Relaxed crystal structures

Au5Sn (P-62m), relaxed in r2SCAN:
{"group": "P-62m", "cell": {"a": 5.108, "c": 4.891}, "sites": [["Sn", "1a", 0, 0, 0], ["Au", "2c", "1/3", "2/3", 0], ["Au", "3g", 0.3353, 0, 0.5]]}

Sn2Nb3S6 (P-62m), relaxed in r2SCAN:
{"group": "P-62m", "cell": {"a": 5.806, "c": 15.945}, "sites": [["Sn", "3f", 0.3334, 0, 0], ["Sn", "1b", 0, 0, 0.5], ["Nb", "2e", 0, 0, 0.2705], ["Nb", "4h", "1/3", "2/3", 0.2718], ["S", "6i", 0.3343, 0, 0.1746], ["S", "6i", 0.3334, 0, 0.3693]]}

SnNbS2 (P-6m2), relaxed in r2SCAN:
{"group": "P-6m2", "cell": {"a": 3.344, "c": 18.23}, "sites": [["Sn", "2g", 0, 0, 0.0871], ["Nb", "2h", "1/3", "2/3", 0.3187], ["S", "2g", 0, 0, 0.2334], ["S", "2g", 0, 0, 0.403]]}

Pt5Sn (P-62m), relaxed in r2SCAN:
{"group": "P-62m", "cell": {"a": 4.859, "c": 4.694}, "sites": [["Sn", "1a", 0, 0, 0], ["Pt", "2c", "1/3", "2/3", 0], ["Pt", "3g", 0.3416, 0, 0.5]]}

Ag3Hg3Sn4O12 (P-62m), relaxed in r2SCAN:
{"group": "P-62m", "cell": {"a": 5.615, "c": 12.722}, "sites": [["Hg", "3f", 0.3251, 0, 0], ["Ag", "3g", 0.6306, 0, 0.5], ["Sn", "4h", "1/3", "2/3", 0.2545], ["O", "6i", 0.3898, 0, 0.1589], ["O", "6i", 0.6157, 0, 0.3362]]}

Ag5Au3Sn4O12 (P-62m), relaxed in r2SCAN:
{"group": "P-62m", "cell": {"a": 5.627, "c": 12.751}, "sites": [["Ag", "3f", 0.4208, 0, 0], ["Au", "3g", 0.6434, 0, 0.5], ["Ag", "2e", 0, 0, 0.1357], ["Sn", "4h", "1/3", "2/3", 0.2598], ["O", "6i", 0.4016, 0, 0.165], ["O", "6i", 0.6338, 0, 0.3393]]}

Pt6Sn2P (P-62m), relaxed in r2SCAN:
{"group": "P-62m", "cell": {"a": 6.957, "c": 3.533}, "sites": [["Pt", "3f", 0.253, 0, 0], ["Pt", "3g", 0.6267, 0, 0.5], ["Sn", "2c", "1/3", "2/3", 0], ["P", "1b", 0, 0, 0.5]]}

Pt5Sn (P63/mcm), relaxed in r2SCAN:
{"group": "P6_3/mcm", "cell": {"a": 4.895, "c": 9.241}, "sites": [["Sn", "2b", 0, 0, 0], ["Pt", "4d", "1/3", "2/3", 0], ["Pt", "6g", 0.3425, 0, 0.25]]}
